Relaxed crystal structures

Ti2V2C3 (C2/c), relaxed in r2SCAN:
{"group": "C2/c", "cell": {"a": 5.914, "b": 11.879, "c": 5.2, "beta": 124.23}, "sites": [["V", "8f", 0.2761, 0.0668, 0.2893], ["Ti", "8f", 0.254, 0.8088, 0.25], ["C", "4e", 0, 0.1804, 0.25], ["C", "4e", 0, 0.4408, 0.25], ["C", "4e", 0, 0.6819, 0.25]]}

TiCrC2 (P63/mmc), relaxed in PBEsol:
{"group": "P6_3/mmc", "cell": {"a": 2.914, "c": 9.651}, "sites": [["Ti", "2a", 0, 0, 0], ["Cr", "2c", "1/3", "2/3", 0.25], ["C", "4f", "1/3", "2/3", 0.6334]]}

TiCrC2 (R-3m), relaxed in PBEsol:
{"group": "R-3m", "cell": {"a": 2.929, "c": 14.425}, "sites": [["Ti", "3a", 0, 0, 0], ["Cr", "3b", 0, 0, 0.5], ["C", "6c", 0, 0, 0.2456]]}

TiVC2 (C2/m), relaxed in r2SCAN:
{"group": "C2/m", "cell": {"a": 9.917, "b": 2.995, "c": 5.183, "beta": 100.06}, "sites": [["Ti", "4i", 0.3736, 0, 0.1259], ["V", "4i", 0.1228, 0, 0.3756], ["C", "2a", 0, 0, 0], ["C", "2d", 0, 0.5, 0.5], ["C", "4i", 0.2518, 0, 0.7411]]}
